Relaxed structures: Fm-3m BaF2(110) on I41/a HfGeO4(112)

3 cells of BaF2(110) on 2 of HfGeO4(112), with [001] along [11-1]; the film is strained by +5.0% and +1.5% in the plane and −2.6% along its normal. The learned potential PET-MAD placed the film on the substrate, for up to three pairs of terminations. DFT then relaxed up to 6 Å on each side of the interface, with the rest of the substrate held and the rest of the film rigid, and the same atoms of each slab alone.

The interface (27 Ba, 54 F, 28 Ge, 28 Hf and 112 O atoms), relaxed in r2SCAN+rVV10:
249
Lattice="6.2493 0 0 0 13.7055 0 0 0 51.2" pbc="T T F"
O 2.695 5.784 6.542
O 2.695 12.637 6.542
O 4.712 3.279 6.811
O 4.712 10.131 6.811
O 2.474 1.771 6.985
O 2.474 8.624 6.985
O 5.192 0.227 7.167
O 5.192 7.08 7.167
Ge 4.273 1.759 7.533
O 0.428 4.764 7.522
Ge 4.273 8.611 7.533
O 0.428 11.617 7.522
Hf 4.267 5.142 7.587
Hf 4.267 11.995 7.587
Ge 1.375 3.243 7.734
Hf 1.325 6.735 7.654
Ge 1.375 10.096 7.734
Hf 1.325 13.588 7.654
O 0.533 1.866 8.394
O 0.533 8.719 8.394
O 2.748 3.931 8.558
O 2.748 10.784 8.558
O 3.033 6.616 8.813
O 3.033 13.468 8.813
O 4.401 2.028 9.33
O 4.401 8.881 9.33
O 4.696 4.81 9.69
O 0.507 6.568 9.676
O 4.696 11.662 9.69
O 0.507 13.42 9.676
O 0.866 3.599 10.309
O 0.866 10.452 10.309
Ge 3.097 0.02 10.543
Hf 6.183 1.688 10.47
Hf 3.118 3.423 10.531
Ge 6.217 5.102 10.517
Ge 3.097 6.873 10.543
Hf 6.183 8.541 10.47
Hf 3.118 10.276 10.531
Ge 6.217 11.954 10.517
O 2.163 1.508 10.714
O 2.163 8.361 10.714
O 4.657 0.341 11.303
O 2.57 5.347 11.263
O 4.657 7.194 11.303
O 2.57 12.199 11.263
O 4.883 3.101 11.637
O 4.883 9.954 11.637
O 0.089 5.466 12.248
O 0.089 12.319 12.248
O 0.308 1.386 12.583
O 2.402 3.226 12.628
O 0.308 8.239 12.583
O 2.402 10.079 12.628
O 2.761 0.2 13.175
O 2.761 7.053 13.175
Hf 4.984 0 13.375
Ge 1.86 1.713 13.375
Ge 4.984 3.426 13.375
Hf 1.86 5.139 13.375
Hf 4.984 6.853 13.375
Ge 1.86 8.566 13.375
Ge 4.984 10.279 13.375
Hf 1.86 11.992 13.375
O 4.083 4.939 13.575
O 4.083 11.792 13.575
O 4.442 1.913 14.121
O 4.442 8.766 14.121
O 0.287 3.753 14.167
O 0.287 10.606 14.167
O 0.506 6.526 14.502
O 0.506 13.379 14.502
O 1.967 2.04 15.113
O 1.967 8.893 15.113
O 2.187 4.813 15.448
O 2.187 11.665 15.448
O 4.281 6.652 15.493
O 4.281 13.505 15.493
O 4.639 3.627 16.04
O 4.639 10.479 16.04
Ge 0.614 0 16.24
Hf 3.738 1.713 16.24
Hf 0.614 3.426 16.24
Ge 3.738 5.139 16.24
Ge 0.614 6.853 16.24
Hf 3.738 8.566 16.24
Hf 0.614 10.279 16.24
Ge 3.738 11.992 16.24
O 5.962 1.513 16.44
O 5.962 8.366 16.44
O 2.165 0.327 17.032
O 0.071 5.34 16.987
O 2.165 7.18 17.032
O 0.071 12.193 16.987
O 2.385 3.099 17.367
O 2.385 9.952 17.367
O 3.846 5.466 17.979
O 3.846 12.319 17.979
O 4.065 1.386 18.314
O 4.065 8.239 18.314
O 6.16 3.226 18.359
O 6.16 10.079 18.359
O 0.269 0.2 18.906
O 0.269 7.053 18.906
Hf 2.492 0 19.106
Ge 5.617 1.713 19.106
Ge 2.492 3.426 19.106
Hf 5.617 5.139 19.106
Hf 2.492 6.853 19.106
Ge 5.617 8.566 19.106
Ge 2.492 10.279 19.106
Hf 5.617 11.992 19.106
O 1.591 4.939 19.305
O 1.591 11.792 19.305
O 1.949 1.913 19.852
O 4.044 3.753 19.898
O 1.949 8.766 19.852
O 4.044 10.606 19.898
O 4.263 6.526 20.233
O 4.263 13.379 20.233
O 5.737 8.932 20.829
O 5.678 2.001 20.85
O 5.964 4.798 21.169
O 1.795 6.629 21.221
O 5.925 11.722 21.194
O 1.791 13.52 21.221
O 2.175 3.59 21.78
O 2.162 10.493 21.782
Ge 1.249 11.994 21.944
Hf 1.17 1.706 21.983
Hf 4.405 3.54 22.013
Ge 1.276 5.112 21.972
Ge 4.34 6.865 21.966
Hf 1.252 8.56 21.973
Hf 4.394 10.23 22.012
Ge 4.521 13.619 21.951
O 3.465 8.379 22.114
O 3.57 1.427 22.364
O 5.893 7.2 22.713
O 5.959 0.328 22.834
O 3.826 5.393 22.772
O 3.856 12.193 22.751
O 6.151 3.125 23.102
O 6.164 9.961 23.12
O 1.293 5.403 23.689
O 1.317 12.287 23.668
O 1.639 1.276 24.026
O 1.619 8.122 23.954
O 3.697 3.268 24.116
Ge 3.351 1.576 24.243
O 3.804 9.994 24.167
Hf 3.024 11.947 24.724
Hf 0.015 6.857 24.775
O 4.098 0.143 24.874
Ge 0.068 3.503 24.878
Ge 0.038 10.178 24.901
O 3.92 7.132 24.995
Ge 2.939 8.675 25.022
Hf 2.915 5.179 25.108
Hf 0.207 13.69 25.112
O 5.327 4.976 25.216
O 5.419 11.695 25.342
O 1.748 10.315 25.416
O 5.733 1.969 25.512
O 1.614 3.652 25.646
O 5.853 8.698 25.716
O 1.492 6.431 25.999
O 1.879 12.978 25.995
F 3.181 8.888 26.82
F 3.393 4.823 27.086
F 5.959 0.02 27.151
Ba 4.647 2.397 27.875
Ba 4.837 6.981 27.887
Ba 4.65 11.579 27.998
F 5.613 4.649 28.577
F 3.908 0.13 28.87
F 5.296 9.3 28.876
F 0.064 2.262 29.833
Ba 1.549 4.721 29.809
F 3.081 6.995 29.755
Ba 1.564 0.136 29.851
F 2.975 2.557 29.867
Ba 1.475 9.233 29.886
F 2.938 11.394 29.884
F 0.09 11.677 29.87
F 0.175 6.973 29.99
Ba 4.667 2.405 31.946
F 6.217 4.662 31.94
F 3.111 0.12 31.965
F 6.183 0.117 31.983
F 3.15 4.732 31.964
Ba 4.664 6.976 31.964
F 3.11 9.229 31.962
F 6.193 9.296 31.981
Ba 4.65 11.553 31.97
Ba 1.534 0.125 34.086
F 0.008 2.408 34.085
F 3.06 2.41 34.086
Ba 1.534 4.693 34.086
F 0.008 6.976 34.085
F 3.06 6.979 34.086
Ba 1.534 9.262 34.086
F 0.008 11.545 34.085
F 3.06 11.547 34.086
F 3.132 0.124 36.206
F 6.185 0.126 36.206
Ba 4.659 2.409 36.206
F 3.132 4.692 36.206
F 6.185 4.694 36.206
Ba 4.659 6.978 36.206
F 3.132 9.261 36.206
F 6.185 9.263 36.206
Ba 4.659 11.546 36.206
Ba 1.534 0.125 38.326
F 0.008 2.408 38.326
F 3.06 2.41 38.326
Ba 1.534 4.693 38.326
F 0.008 6.976 38.326
F 3.06 6.979 38.326
Ba 1.534 9.262 38.326
F 0.008 11.545 38.326
F 3.06 11.547 38.326
Ba 4.659 2.411 40.434
Ba 4.659 6.979 40.434
Ba 4.659 11.548 40.434
F 3.132 0.122 40.468
F 6.192 0.123 40.47
F 3.132 4.691 40.468
F 6.192 4.691 40.47
F 3.132 9.259 40.468
F 6.192 9.26 40.47
F 3.072 2.406 42.584
F 6.246 2.404 42.582
F 3.072 6.974 42.584
F 6.246 6.973 42.582
F 3.072 11.543 42.584
F 6.246 11.541 42.582
Ba 1.535 0.12 42.668
Ba 1.535 4.689 42.668
Ba 1.535 9.257 42.668
F 3.259 0.117 44.634
F 6.059 0.116 44.633
Ba 4.66 2.401 44.567
F 3.259 4.686 44.634
F 6.059 4.685 44.633
Ba 4.66 6.969 44.567
F 3.259 9.254 44.634
F 6.059 9.253 44.633
Ba 4.66 11.538 44.567

The strained slab of Fm-3m BaF2(110) alone (27 Ba and 54 F atoms), relaxed in r2SCAN+rVV10:
81
Lattice="6.2493 0 0 0 13.7055 0 0 0 30.24" pbc="T T F"
F 3.259 0.119 6.698
F 6.06 0.13 6.687
F 3.257 4.692 6.695
F 6.058 4.693 6.693
F 3.255 9.259 6.692
F 6.056 9.257 6.692
Ba 4.657 2.408 6.761
Ba 4.656 6.974 6.762
Ba 4.657 11.54 6.762
Ba 1.53 0.127 8.655
F 3.066 2.412 8.744
F 6.243 2.41 8.748
Ba 1.528 4.695 8.659
F 3.066 6.98 8.747
F 6.245 6.977 8.748
Ba 1.531 9.263 8.659
F 3.065 11.546 8.746
F 6.243 11.548 8.746
F 3.126 0.128 10.863
F 6.184 0.128 10.863
Ba 4.654 2.412 10.898
F 3.126 4.696 10.864
F 6.184 4.697 10.864
Ba 4.654 6.981 10.899
F 3.126 9.264 10.864
F 6.185 9.266 10.862
Ba 4.655 11.551 10.898
Ba 1.53 0.13 13.005
F 0.003 2.413 13.005
F 3.055 2.415 13.005
Ba 1.53 4.698 13.005
F 0.003 6.981 13.005
F 3.055 6.984 13.005
Ba 1.53 9.267 13.005
F 0.003 11.55 13.005
F 3.055 11.552 13.005
F 3.128 0.129 15.125
F 6.18 0.131 15.125
Ba 4.654 2.414 15.125
F 3.128 4.697 15.125
F 6.18 4.699 15.125
Ba 4.654 6.983 15.125
F 3.128 9.266 15.125
F 6.18 9.268 15.125
Ba 4.654 11.551 15.125
Ba 1.53 0.13 17.245
F 0.003 2.413 17.245
F 3.055 2.415 17.245
Ba 1.53 4.698 17.245
F 0.003 6.981 17.245
F 3.055 6.984 17.245
Ba 1.53 9.267 17.245
F 0.003 11.55 17.245
F 3.055 11.552 17.245
F 3.127 0.127 19.388
F 6.187 0.128 19.389
Ba 4.655 2.416 19.353
F 3.127 4.696 19.388
F 6.187 4.696 19.389
Ba 4.655 6.984 19.353
F 3.127 9.264 19.388
F 6.187 9.265 19.389
Ba 4.655 11.553 19.353
F 3.068 2.411 21.503
F 6.241 2.409 21.501
F 3.068 6.979 21.503
F 6.241 6.978 21.501
F 3.068 11.548 21.503
F 6.241 11.546 21.501
Ba 1.53 0.125 21.587
Ba 1.53 4.694 21.587
Ba 1.53 9.262 21.587
Ba 4.655 2.406 23.486
Ba 4.655 6.974 23.486
Ba 4.655 11.543 23.486
F 3.255 0.122 23.553
F 6.054 0.121 23.552
F 3.255 4.691 23.553
F 6.054 4.69 23.552
F 3.255 9.259 23.553
F 6.054 9.258 23.552
